Relaxed structures from a DFT study of a vacancy of Te beside a vacancy of Te in the same plane in free-standing monolayer 2H-MoTe2

They can include metastable forms and reference structures, such as a clean host or a free molecule. Learned potentials proposed many of the starting structures, and made any amorphous part.

A slab (Mo36Te70, charge +1, net moment 1 μB), relaxed in HSE06:
106
Lattice="21.0747 0 0 -10.5374 18.2512 0 0 0 20" pbc="T T F"
Te -1.747 5.154 8.03
Te 1.832 5.15 7.984
Te 3.435 2.046 8.316
Te -0.003 2.092 8.282
Te 5.291 5.097 8.308
Te 15.787 5.072 8.29
Te -3.526 8.135 8.323
Te -0.009 8.092 8.251
Te 3.558 8.109 8.292
Te -8.755 17.22 8.304
Te 8.743 17.222 8.339
Te 7.01 2.038 8.405
Te 10.539 2.032 8.433
Te 14.075 2.032 8.424
Te 17.639 2.05 8.358
Te 8.793 5.075 8.419
Te 12.297 5.071 8.429
Te 7.038 8.12 8.414
Te 10.538 8.114 8.43
Te 14.042 8.113 8.406
Te 1.755 11.131 8.419
Te -5.278 11.171 8.41
Te -1.762 11.165 8.385
Te 5.273 11.155 8.42
Te 8.784 11.158 8.442
Te 12.292 11.155 8.44
Te -7.032 14.201 8.438
Te -3.517 14.203 8.441
Te 0 14.197 8.435
Te 3.514 14.191 8.445
Te 7.02 14.189 8.443
Te 10.536 14.201 8.424
Te -1.759 17.243 8.44
Te 1.76 17.238 8.449
Te 5.276 17.24 8.42
Te -5.286 17.251 8.42
Mo 0.091 5.837 9.832
Mo 1.654 3.391 9.939
Mo -1.633 3.397 9.988
Mo -3.453 5.993 9.979
Mo 3.425 6.043 9.987
Mo -10.51 18.212 10.047
Mo 5.158 3.084 10.108
Mo 15.914 3.092 10.136
Mo 1.75 8.972 10.094
Mo -1.718 9.071 10.109
Mo 3.435 0.047 10.159
Mo 6.996 0.023 10.204
Mo 10.535 0.013 10.227
Mo 14.085 0.007 10.216
Mo 17.602 0.031 10.181
Mo 12.312 3.048 10.212
Mo 8.762 3.057 10.206
Mo 6.996 6.081 10.178
Mo 10.54 6.092 10.219
Mo 14.111 6.074 10.177
Mo -5.264 9.121 10.168
Mo 5.245 9.098 10.181
Mo 8.784 9.124 10.222
Mo 12.296 9.116 10.218
Mo -3.512 12.142 10.205
Mo -0.019 12.138 10.197
Mo 3.518 12.137 10.213
Mo -7.023 12.168 10.222
Mo 7.019 12.154 10.228
Mo 10.54 12.181 10.226
Mo -5.285 15.23 10.218
Mo -1.757 15.209 10.226
Mo 1.756 15.198 10.231
Mo 5.278 15.226 10.226
Mo 8.793 15.239 10.201
Mo -8.802 15.265 10.198
Te 3.244 2.213 11.822
Te -0.011 7.766 11.776
Te -3.45 7.986 11.85
Te 6.919 2.085 11.945
Te 17.826 2.195 11.853
Te 5.114 5.078 11.88
Te 15.971 5.073 11.928
Te 3.44 7.966 11.893
Te 1.736 11.013 11.925
Te 10.533 2.049 12.001
Te 14.148 2.075 11.956
Te 0.01 4.096 11.956
Te 8.749 5.078 11.99
Te 12.342 5.08 11.984
Te 6.997 8.094 11.983
Te 10.541 8.108 12.016
Te 14.088 8.092 11.978
Te -5.255 11.122 11.994
Te -1.747 11.062 11.963
Te 5.249 11.109 12.002
Te 12.3 11.15 12.011
Te 8.782 11.152 12.016
Te -7.048 14.223 11.994
Te -3.524 14.185 11.997
Te -0.004 14.161 12.005
Te 3.516 14.173 12.006
Te 7.04 14.208 12.001
Te 10.54 14.231 11.998
Te 1.771 17.249 12.004
Te -8.828 17.337 11.976
Te -5.331 17.3 11.973
Te -1.781 17.256 12.001
Te 5.314 17.279 12.001
Te 8.835 17.323 11.956

A slab (Mo36Te70, charge +1, net moment 3 μB), relaxed in HSE06:
106
Lattice="21.0747 0 0 -10.5374 18.2512 0 0 0 20" pbc="T T F"
Te -0.066 1.981 8.02
Te -1.847 5.078 7.985
Te 17.581 2.024 8.246
Te 1.715 5.038 8.289
Te 5.308 5.044 8.302
Te 15.795 5.104 8.295
Te 0.026 8.038 8.32
Te -3.538 8.109 8.306
Te 3.515 8.159 8.298
Te -8.771 17.215 8.294
Te 8.765 17.209 8.316
Te 7.005 2.035 8.428
Te 10.535 2.032 8.437
Te 14.067 2.037 8.416
Te 3.444 2.086 8.356
Te 8.786 5.07 8.446
Te 12.292 5.071 8.419
Te 7.026 8.105 8.414
Te 10.539 8.109 8.434
Te 14.043 8.113 8.415
Te -1.756 11.132 8.406
Te 1.752 11.144 8.404
Te 8.784 11.148 8.436
Te 12.296 11.149 8.427
Te -5.274 11.153 8.417
Te 5.27 11.153 8.422
Te -7.025 14.191 8.426
Te -3.518 14.194 8.43
Te -0.005 14.192 8.432
Te 3.508 14.191 8.434
Te 7.017 14.18 8.4
Te 10.543 14.182 8.397
Te -1.762 17.241 8.445
Te 1.751 17.239 8.428
Te 5.256 17.226 8.374
Te -5.283 17.252 8.411
Mo -1.57 3.217 9.828
Mo -0.249 5.818 9.948
Mo 0.041 0.092 9.977
Mo 1.377 2.976 9.983
Mo -3.417 6.026 9.988
Mo 3.576 6.118 10.027
Mo 3.433 0.064 10.132
Mo 17.582 0.052 10.101
Mo 15.939 3.107 10.093
Mo -1.734 9.004 10.11
Mo 6.992 0.015 10.212
Mo 10.545 0.009 10.226
Mo 8.764 3.038 10.223
Mo 5.199 3.089 10.174
Mo 12.311 3.057 10.209
Mo 6.97 6.078 10.194
Mo 10.555 6.089 10.225
Mo 14.091 6.072 10.179
Mo -5.241 9.094 10.178
Mo 1.755 9.062 10.153
Mo 5.244 9.092 10.183
Mo 8.773 9.112 10.219
Mo 12.296 9.125 10.219
Mo -3.515 12.142 10.204
Mo 0.002 12.135 10.198
Mo 3.503 12.142 10.207
Mo 7.022 12.171 10.212
Mo 10.548 12.172 10.212
Mo 14.047 12.158 10.216
Mo -5.285 15.224 10.208
Mo -1.765 15.199 10.222
Mo 1.753 15.211 10.219
Mo 5.292 15.225 10.196
Mo 8.787 15.21 10.161
Mo -8.804 15.255 10.173
Mo 3.546 18.246 10.191
Te 3.224 2.166 11.844
Te 17.867 2.177 11.769
Te -0.008 7.803 11.825
Te 8.853 17.345 11.843
Te 14.176 2.076 11.921
Te 15.973 5.075 11.889
Te -3.432 7.967 11.885
Te 3.461 8.029 11.949
Te -1.748 11.036 11.94
Te -8.864 17.372 11.911
Te 6.949 2.05 11.983
Te 10.55 2.042 12.007
Te -0.07 4.052 11.958
Te 5.155 5.072 11.97
Te 8.753 5.079 11.99
Te 12.341 5.072 11.998
Te 6.993 8.096 11.99
Te 10.54 8.112 12.015
Te 14.083 8.092 11.98
Te -5.255 11.116 11.988
Te 1.738 11.083 11.974
Te 5.259 11.125 11.986
Te 8.781 11.157 11.999
Te 12.297 11.156 12.012
Te -7.057 14.226 11.979
Te -3.53 14.182 11.996
Te -0.003 14.167 11.998
Te 3.528 14.192 11.986
Te 7.046 14.222 11.985
Te 10.535 14.232 11.975
Te -1.776 17.245 11.998
Te -5.357 17.294 11.961
Te 1.785 17.252 11.999
Te 5.339 17.287 11.96

A slab (Mo36Te70, charge +1, net moment 1 μB), relaxed in HSE06:
106
Lattice="21.0747 0 0 -10.5374 18.2512 0 0 0 20" pbc="T T F"
Te -0.077 1.993 8.029
Te -1.862 5.095 7.982
Te 17.583 2.029 8.248
Te 1.703 5.035 8.286
Te 5.303 5.045 8.34
Te 15.787 5.111 8.294
Te 0.026 8.036 8.318
Te -3.545 8.116 8.308
Te 3.517 8.143 8.305
Te -8.772 17.219 8.29
Te 8.77 17.213 8.321
Te 7.019 2.034 8.423
Te 10.54 2.032 8.446
Te 14.07 2.038 8.418
Te 3.456 2.084 8.36
Te 8.79 5.07 8.446
Te 12.291 5.074 8.421
Te 7.024 8.108 8.425
Te 10.534 8.112 8.445
Te 14.037 8.118 8.415
Te -1.755 11.135 8.407
Te 1.755 11.132 8.421
Te 5.269 11.145 8.44
Te -5.278 11.16 8.421
Te 8.782 11.151 8.441
Te 12.293 11.153 8.432
Te -7.026 14.197 8.43
Te -3.515 14.194 8.435
Te -0.002 14.19 8.441
Te 3.51 14.187 8.442
Te 7.016 14.178 8.411
Te 10.541 14.186 8.407
Te -1.758 17.241 8.449
Te 1.756 17.236 8.435
Te 5.262 17.226 8.385
Te -5.283 17.257 8.426
Mo -1.589 3.244 9.83
Mo -0.253 5.82 9.939
Mo 0.05 0.096 9.979
Mo 1.386 2.97 9.989
Mo -3.43 6.027 9.987
Mo 3.537 6.127 10.048
Mo 3.416 0.067 10.136
Mo 17.593 0.059 10.107
Mo 15.942 3.111 10.093
Mo -1.736 9.008 10.109
Mo 7.003 0.026 10.218
Mo 10.548 0.005 10.232
Mo 14.086 -0.001 10.197
Mo 8.764 3.042 10.228
Mo 5.222 3.063 10.183
Mo 12.319 3.062 10.213
Mo 6.994 6.081 10.204
Mo 10.554 6.085 10.231
Mo 14.088 6.078 10.182
Mo 1.759 9.037 10.16
Mo -5.25 9.1 10.18
Mo 5.234 9.079 10.2
Mo 8.769 9.122 10.229
Mo 12.296 9.129 10.224
Mo -3.514 12.142 10.208
Mo -0.003 12.131 10.206
Mo 3.504 12.143 10.219
Mo 7.027 12.17 10.224
Mo 10.546 12.173 10.22
Mo 14.042 12.165 10.221
Mo -5.283 15.222 10.214
Mo -1.765 15.202 10.228
Mo 1.759 15.209 10.227
Mo 5.292 15.222 10.206
Mo 8.785 15.218 10.169
Mo -8.802 15.268 10.177
Te 17.868 2.19 11.774
Te -0.023 7.787 11.823
Te 14.183 2.08 11.925
Te 3.236 2.172 11.853
Te 15.97 5.078 11.892
Te -3.44 7.973 11.882
Te -1.75 11.033 11.946
Te -8.866 17.378 11.928
Te 8.86 17.355 11.851
Te 6.966 2.046 12.002
Te 10.556 2.042 12.008
Te -0.041 4.043 11.956
Te 5.169 5.074 11.96
Te 8.763 5.077 12.003
Te 12.344 5.075 12.003
Te 3.452 8.021 11.979
Te 6.995 8.096 12.001
Te 10.54 8.113 12.018
Te 14.081 8.096 11.986
Te -5.258 11.12 11.991
Te 1.736 11.069 11.975
Te 5.258 11.12 11.995
Te 8.783 11.161 12.013
Te 12.296 11.159 12.018
Te -7.058 14.232 11.985
Te -3.528 14.181 12.001
Te -0.002 14.164 12.002
Te 3.529 14.191 11.998
Te 7.047 14.224 11.995
Te 10.536 14.238 11.979
Te -1.772 17.245 12.006
Te -5.357 17.299 11.957
Te 1.79 17.252 12.006
Te 5.345 17.291 11.963

A slab (Mo36Te70), relaxed in HSE06:
106
Lattice="21.0747 0 0 -10.5374 18.2512 0 0 0 20" pbc="T T F"
Te -1.779 5.161 7.979
Te 1.781 5.16 7.979
Te 3.452 2.041 8.279
Te 17.623 2.041 8.28
Te -0.001 2.105 8.252
Te 5.28 5.098 8.294
Te 15.795 5.098 8.293
Te -3.541 8.108 8.323
Te 0 8.063 8.282
Te 3.541 8.108 8.323
Te 7.017 2.028 8.373
Te 10.537 2.029 8.411
Te 14.058 2.028 8.373
Te 8.784 5.08 8.403
Te 12.291 5.08 8.403
Te 7.037 8.128 8.399
Te 10.538 8.123 8.431
Te 14.038 8.128 8.399
Te -1.757 11.138 8.396
Te 1.757 11.138 8.397
Te -5.276 11.165 8.428
Te 5.276 11.165 8.428
Te -7.04 14.205 8.447
Te -3.523 14.195 8.438
Te 0 14.186 8.438
Te 3.523 14.195 8.438
Te 7.04 14.205 8.447
Te -8.817 17.245 8.378
Te -5.306 17.247 8.424
Te -1.764 17.233 8.421
Te 1.764 17.233 8.421
Te 5.306 17.247 8.424
Te 8.817 17.245 8.378
Te 8.786 11.165 8.452
Te 12.289 11.165 8.451
Te 10.537 14.208 8.455
Mo 0.001 5.767 9.829
Mo -1.699 3.371 9.911
Mo 1.699 3.37 9.91
Mo -3.408 5.981 9.974
Mo 3.408 5.982 9.975
Mo 0 0.085 10.104
Mo 3.414 0.067 10.149
Mo 17.661 0.066 10.149
Mo 5.182 3.068 10.083
Mo 15.891 3.067 10.083
Mo -1.762 9.036 10.105
Mo 1.763 9.035 10.105
Mo 6.999 0.025 10.185
Mo 10.537 0.004 10.2
Mo 14.076 0.025 10.185
Mo 8.756 3.052 10.181
Mo 12.319 3.052 10.18
Mo 6.988 6.088 10.16
Mo 10.538 6.087 10.202
Mo 14.087 6.088 10.16
Mo 5.267 9.099 10.175
Mo 8.776 9.122 10.221
Mo 12.299 9.121 10.221
Mo 15.808 9.1 10.175
Mo -3.502 12.145 10.209
Mo 0 12.121 10.195
Mo 3.503 12.145 10.209
Mo -7.027 12.173 10.233
Mo 7.027 12.173 10.233
Mo 10.538 12.177 10.244
Mo -5.288 15.222 10.221
Mo -1.765 15.209 10.216
Mo 1.765 15.209 10.217
Mo 5.288 15.222 10.221
Mo -8.791 15.256 10.228
Mo 8.791 15.255 10.228
Te 0 7.716 11.733
Te 3.27 2.238 11.813
Te 17.804 2.238 11.813
Te 6.928 2.08 11.928
Te 14.147 2.08 11.928
Te 0 3.884 11.92
Te 5.113 5.06 11.874
Te 15.963 5.059 11.874
Te -3.449 7.952 11.863
Te 3.449 7.953 11.864
Te 10.537 2.049 11.965
Te 8.739 5.073 11.965
Te 12.336 5.073 11.964
Te 6.994 8.085 11.982
Te 10.538 8.1 12.005
Te 14.082 8.085 11.982
Te -1.741 11.033 11.95
Te 1.741 11.033 11.95
Te -5.246 11.114 11.991
Te 5.246 11.114 11.991
Te 8.774 11.147 12.021
Te 12.301 11.147 12.021
Te -7.033 14.219 12.014
Te -3.518 14.185 11.997
Te 0 14.162 11.986
Te 3.518 14.185 11.998
Te 7.033 14.219 12.014
Te 10.538 14.229 12.018
Te -5.341 17.313 11.953
Te -1.779 17.259 11.981
Te 1.779 17.259 11.981
Te 5.341 17.313 11.953
Te -8.836 17.355 11.967
Te 8.837 17.355 11.967

A slab (Mo36Te70, net moment 2 μB), relaxed in HSE06:
106
Lattice="21.0747 0 0 -10.5374 18.2512 0 0 0 20" pbc="T T F"
Te -1.84 5.146 7.987
Te 1.775 5.143 8.03
Te 17.622 2.042 8.285
Te 0.008 2.097 8.27
Te 3.457 2.052 8.32
Te 5.305 5.074 8.279
Te 15.777 5.098 8.291
Te -3.553 8.112 8.284
Te 0.014 8.067 8.253
Te 3.531 8.145 8.306
Te -8.761 17.235 8.332
Te 8.763 17.23 8.325
Te 7.015 2.025 8.402
Te 10.538 2.028 8.424
Te 14.063 2.031 8.397
Te 8.788 5.074 8.417
Te 12.285 5.075 8.407
Te 7.039 8.12 8.393
Te 10.542 8.12 8.427
Te 14.042 8.124 8.41
Te -1.753 11.122 8.413
Te -5.272 11.161 8.42
Te 1.759 11.159 8.374
Te 5.28 11.175 8.403
Te 8.787 11.165 8.436
Te 12.295 11.165 8.434
Te -7.02 14.197 8.436
Te -3.514 14.19 8.435
Te -0.002 14.191 8.429
Te 3.514 14.198 8.433
Te 7.024 14.2 8.415
Te 10.543 14.212 8.436
Te -5.287 17.248 8.432
Te -1.758 17.232 8.436
Te 1.757 17.236 8.424
Te 5.282 17.245 8.409
Mo -0.074 5.796 9.822
Mo -1.684 3.362 9.921
Mo -0.001 0.008 10.049
Mo 1.67 3.356 9.965
Mo -3.446 6.042 9.973
Mo 3.475 6.011 9.963
Mo 17.615 0.065 10.144
Mo 5.185 3.076 10.116
Mo 15.915 3.086 10.091
Mo -1.748 8.966 10.088
Mo 1.723 9.071 10.1
Mo 7.009 0.014 10.204
Mo 10.544 0.003 10.214
Mo 14.07 0.01 10.191
Mo 3.446 0.067 10.167
Mo 8.764 3.049 10.198
Mo 12.314 3.057 10.194
Mo 6.98 6.082 10.163
Mo 10.543 6.091 10.208
Mo 14.079 6.079 10.168
Mo -5.238 9.099 10.174
Mo 5.269 9.123 10.156
Mo 8.778 9.122 10.209
Mo 12.298 9.132 10.215
Mo -3.51 12.14 10.206
Mo 0.021 12.131 10.188
Mo 3.505 12.138 10.195
Mo -7.022 12.163 10.224
Mo 7.021 12.179 10.212
Mo 10.544 12.177 10.221
Mo -5.273 15.213 10.22
Mo -1.759 15.196 10.221
Mo 1.755 15.209 10.215
Mo 5.286 15.22 10.206
Mo 8.768 15.25 10.188
Mo -8.771 15.261 10.199
Te 3.279 2.209 11.839
Te 17.813 2.206 11.811
Te 0.021 7.736 11.754
Te 3.459 7.992 11.841
Te 6.937 2.073 11.948
Te 14.157 2.08 11.925
Te -0.015 4.02 11.926
Te 5.12 5.07 11.905
Te 15.956 5.071 11.876
Te -3.439 7.962 11.885
Te -1.732 11.006 11.917
Te 8.825 17.341 11.938
Te 10.543 2.046 11.983
Te 8.739 5.081 11.969
Te 12.33 5.076 11.979
Te 6.99 8.095 11.967
Te 10.537 8.111 12.002
Te 14.083 8.094 11.972
Te -5.246 11.114 11.991
Te 1.747 11.056 11.956
Te 5.255 11.124 11.98
Te 8.776 11.157 11.999
Te 12.297 11.157 12.013
Te -7.038 14.218 12
Te -3.513 14.174 12.002
Te 0.003 14.157 11.992
Te 3.521 14.181 11.983
Te 7.037 14.221 11.996
Te 10.535 14.244 11.977
Te -1.769 17.246 11.994
Te -5.326 17.293 11.968
Te 1.779 17.251 11.993
Te 5.327 17.294 11.958
Te -8.837 17.351 11.957

A slab (Mo36Te70, net moment 4 μB), relaxed in HSE06:
106
Lattice="21.0747 0 0 -10.5374 18.2512 0 0 0 20" pbc="T T F"
Te -1.799 5.138 8.004
Te 1.808 5.135 8.013
Te -0.005 2.061 8.259
Te 3.447 2.053 8.328
Te 17.628 2.052 8.327
Te 5.324 5.051 8.26
Te 15.757 5.056 8.262
Te -3.528 8.147 8.282
Te 0.002 8.082 8.274
Te 3.532 8.155 8.273
Te -8.732 17.215 8.28
Te 8.733 17.215 8.282
Te 7.018 2.022 8.394
Te 10.539 2.022 8.416
Te 14.059 2.022 8.393
Te 8.795 5.063 8.397
Te 12.284 5.064 8.398
Te 7.033 8.115 8.387
Te 10.538 8.11 8.405
Te 14.042 8.115 8.385
Te -5.271 11.169 8.398
Te -1.753 11.156 8.389
Te 1.754 11.155 8.392
Te 5.273 11.17 8.398
Te 8.782 11.158 8.416
Te 12.295 11.158 8.417
Te -7.02 14.197 8.42
Te -3.511 14.2 8.429
Te 0.001 14.199 8.427
Te 3.513 14.2 8.428
Te 7.021 14.196 8.421
Te 10.538 14.202 8.4
Te -5.274 17.249 8.409
Te -1.755 17.235 8.43
Te 1.757 17.235 8.43
Te 5.275 17.248 8.408
Mo 0.001 5.777 9.832
Mo 3.502 6.045 9.937
Mo 17.586 6.025 9.941
Mo -1.626 3.374 9.953
Mo 1.609 3.361 9.951
Mo 10.539 18.174 10.002
Mo 3.451 0.035 10.15
Mo 5.192 3.068 10.11
Mo 15.886 3.07 10.109
Mo 6.995 6.067 10.145
Mo 14.086 6.069 10.147
Mo 1.741 9.046 10.101
Mo -5.254 9.111 10.148
Mo -1.736 9.05 10.1
Mo 5.25 9.113 10.148
Mo 7.008 0.013 10.197
Mo 10.538 0.006 10.215
Mo 14.07 0.013 10.196
Mo 17.622 0.035 10.15
Mo 8.769 3.046 10.189
Mo 12.31 3.046 10.189
Mo 10.539 6.087 10.193
Mo 8.783 9.121 10.191
Mo 12.294 9.119 10.192
Mo -3.511 12.147 10.194
Mo -0.001 12.147 10.19
Mo 3.513 12.149 10.194
Mo -7.021 12.164 10.203
Mo 7.023 12.164 10.203
Mo 10.537 12.181 10.2
Mo -5.278 15.228 10.205
Mo -1.756 15.207 10.219
Mo 1.758 15.206 10.218
Mo 5.278 15.228 10.205
Mo -8.797 15.257 10.172
Mo 8.797 15.256 10.172
Te 3.261 2.2 11.814
Te 17.811 2.2 11.818
Te 0 7.77 11.753
Te -3.451 7.972 11.847
Te 6.942 2.071 11.941
Te 14.136 2.071 11.94
Te 5.132 5.075 11.877
Te 15.949 5.072 11.879
Te 3.452 7.976 11.855
Te 6.991 8.088 11.944
Te 14.084 8.088 11.947
Te -1.743 11.054 11.941
Te 1.744 11.054 11.938
Te -8.833 17.335 11.941
Te 8.834 17.334 11.939
Te 10.539 2.048 11.983
Te -0.002 4.091 11.957
Te 8.745 5.078 11.962
Te 12.333 5.078 11.961
Te 10.538 8.106 11.986
Te -5.254 11.113 11.973
Te 5.255 11.113 11.973
Te 8.78 11.149 11.987
Te 12.296 11.149 11.986
Te -7.048 14.219 11.974
Te -3.523 14.181 11.988
Te 0.001 14.166 11.996
Te 3.524 14.181 11.99
Te 7.048 14.218 11.974
Te 10.538 14.233 11.968
Te -5.322 17.292 11.964
Te -1.773 17.251 11.994
Te 1.775 17.251 11.993
Te 5.322 17.291 11.965

A slab (Mo36Te70, net moment 6 μB), relaxed in HSE06:
106
Lattice="21.0747 0 0 -10.5374 18.2512 0 0 0 20" pbc="T T F"
Te 0 1.971 8.048
Te -1.806 5.098 8.048
Te 1.806 5.098 8.046
Te 5.333 5.041 8.214
Te 15.743 5.041 8.217
Te -3.519 8.181 8.217
Te 3.52 8.182 8.215
Te -8.724 17.196 8.216
Te 8.725 17.196 8.216
Te 3.466 2.054 8.289
Te 17.61 2.055 8.291
Te 0.001 8.057 8.29
Te 7.031 8.114 8.344
Te 14.046 8.114 8.344
Te 10.538 14.189 8.344
Te -5.258 17.239 8.35
Te 7.028 2.019 8.35
Te 10.538 2.021 8.379
Te 14.049 2.019 8.352
Te 8.791 5.062 8.371
Te 12.285 5.062 8.371
Te 10.538 8.109 8.371
Te -5.266 11.165 8.37
Te -1.748 11.16 8.35
Te 1.751 11.16 8.35
Te 5.268 11.166 8.37
Te 8.78 11.154 8.371
Te 12.297 11.154 8.371
Te -7.012 14.19 8.37
Te -3.505 14.199 8.379
Te 0.002 14.199 8.39
Te 3.507 14.199 8.379
Te 7.015 14.191 8.37
Te -1.752 17.236 8.39
Te 1.755 17.236 8.391
Te 5.261 17.24 8.351
Mo -1.472 3.205 9.866
Mo 1.473 3.206 9.864
Mo 0.001 5.756 9.864
Mo 3.557 6.109 9.905
Mo 17.519 6.109 9.908
Mo 10.539 18.2 9.907
Mo 3.465 0.017 10.08
Mo 17.612 0.018 10.082
Mo 5.229 3.074 10.08
Mo 15.847 3.075 10.082
Mo 6.981 6.079 10.113
Mo 14.093 6.08 10.113
Mo -5.244 9.09 10.112
Mo -1.763 9.075 10.081
Mo 1.766 9.075 10.081
Mo 5.245 9.09 10.112
Mo -8.798 15.247 10.112
Mo 8.8 15.248 10.112
Mo 7.005 0.011 10.153
Mo 10.538 0.005 10.178
Mo 14.071 0.012 10.154
Mo 8.769 3.035 10.156
Mo 12.308 3.035 10.156
Mo 10.537 6.087 10.16
Mo 8.776 9.121 10.153
Mo 12.3 9.122 10.153
Mo 0.001 12.144 10.153
Mo -3.499 12.159 10.156
Mo 3.501 12.16 10.156
Mo 7.029 12.166 10.16
Mo 10.539 12.173 10.153
Mo 14.048 12.166 10.16
Mo -5.269 15.224 10.155
Mo -1.759 15.207 10.177
Mo 1.762 15.207 10.177
Mo 5.271 15.224 10.156
Te 3.239 2.184 11.726
Te 17.836 2.185 11.728
Te 0.001 7.796 11.727
Te 6.951 2.055 11.914
Te 14.124 2.055 11.916
Te 0.001 4.057 11.93
Te 5.139 5.07 11.855
Te 8.741 5.076 11.923
Te 12.334 5.077 11.923
Te 15.932 5.072 11.857
Te -3.451 8.002 11.856
Te 3.453 8.002 11.854
Te 6.991 8.091 11.915
Te 10.538 8.111 11.947
Te 14.085 8.092 11.915
Te -5.254 11.116 11.923
Te -1.742 11.076 11.915
Te 1.745 11.076 11.915
Te 5.256 11.116 11.923
Te 8.782 11.153 11.946
Te 12.295 11.153 11.946
Te -7.049 14.226 11.923
Te 7.052 14.226 11.923
Te 10.539 14.234 11.915
Te -8.844 17.344 11.855
Te -5.329 17.287 11.915
Te 5.331 17.287 11.916
Te 8.847 17.344 11.856
Te 10.538 2.042 11.953
Te -3.523 14.188 11.952
Te 0.001 14.171 11.953
Te 3.526 14.188 11.953
Te -1.776 17.249 11.953
Te 1.778 17.249 11.954

A slab (Mo36Te70), relaxed in HSE06:
106
Lattice="21.0747 0 0 -10.5374 18.2512 0 0 0 20" pbc="T T F"
Te -1.82 5.142 7.991
Te 1.798 5.153 8
Te 0.003 2.105 8.246
Te 3.445 2.048 8.309
Te 17.619 2.038 8.288
Te 5.302 5.082 8.276
Te 15.779 5.096 8.284
Te -3.547 8.115 8.292
Te 0.005 8.066 8.258
Te 3.535 8.142 8.3
Te -8.772 17.235 8.339
Te 8.77 17.237 8.336
Te 7.007 2.026 8.398
Te 10.535 2.027 8.421
Te 14.062 2.03 8.396
Te 8.787 5.073 8.411
Te 12.286 5.075 8.406
Te 7.038 8.121 8.392
Te 10.54 8.119 8.424
Te 14.041 8.121 8.404
Te -1.756 11.129 8.404
Te -5.274 11.162 8.417
Te 1.756 11.154 8.378
Te 5.278 11.173 8.406
Te 8.785 11.165 8.435
Te 12.293 11.164 8.435
Te -7.024 14.198 8.433
Te -3.517 14.191 8.435
Te -0.004 14.19 8.43
Te 3.513 14.197 8.433
Te 7.026 14.202 8.422
Te 10.539 14.21 8.434
Te -5.289 17.244 8.422
Te -1.762 17.233 8.433
Te 1.755 17.235 8.424
Te 5.281 17.242 8.409
Mo -0.026 5.778 9.814
Mo -1.681 3.352 9.924
Mo 1.66 3.373 9.936
Mo -3.452 6.02 9.97
Mo 3.468 6.013 9.959
Mo -0.001 0.033 10.055
Mo 17.613 0.061 10.147
Mo 5.17 3.084 10.103
Mo 15.913 3.089 10.091
Mo -1.752 8.994 10.092
Mo 1.734 9.058 10.095
Mo 7.001 0.013 10.199
Mo 10.539 0.004 10.212
Mo 14.07 0.009 10.191
Mo 3.447 0.059 10.158
Mo 8.759 3.05 10.193
Mo 12.31 3.055 10.191
Mo 6.983 6.081 10.16
Mo 10.54 6.09 10.205
Mo 14.084 6.077 10.165
Mo -5.249 9.1 10.17
Mo 5.266 9.117 10.157
Mo 8.777 9.122 10.208
Mo 12.297 9.127 10.213
Mo -3.509 12.139 10.204
Mo 0.01 12.127 10.189
Mo 3.503 12.14 10.196
Mo -7.023 12.165 10.222
Mo 7.022 12.177 10.214
Mo 10.54 12.177 10.222
Mo -5.279 15.216 10.217
Mo -1.762 15.199 10.22
Mo 1.755 15.207 10.216
Mo 5.283 15.22 10.209
Mo -8.778 15.254 10.198
Mo 8.774 15.253 10.194
Te 0.016 7.724 11.743
Te 3.253 2.218 11.818
Te 17.81 2.205 11.813
Te 3.456 7.984 11.844
Te 6.923 2.077 11.937
Te 14.154 2.08 11.924
Te -0.024 4.001 11.92
Te 5.117 5.071 11.895
Te 15.955 5.068 11.885
Te -3.446 7.962 11.872
Te -1.737 11.017 11.928
Te 1.743 11.047 11.95
Te 8.828 17.347 11.942
Te 10.537 2.047 11.979
Te 8.738 5.079 11.968
Te 12.33 5.076 11.974
Te 6.99 8.093 11.966
Te 10.536 8.109 12
Te 14.082 8.091 11.971
Te -5.249 11.113 11.988
Te 5.253 11.121 11.979
Te 8.775 11.155 12.001
Te 12.296 11.154 12.009
Te -7.039 14.218 11.999
Te -3.517 14.175 11.998
Te 0 14.157 11.99
Te 3.518 14.18 11.986
Te 7.038 14.222 11.997
Te 10.535 14.241 11.982
Te -1.775 17.25 11.991
Te -8.84 17.346 11.951
Te -5.33 17.294 11.967
Te 1.775 17.252 11.991
Te 5.324 17.293 11.962
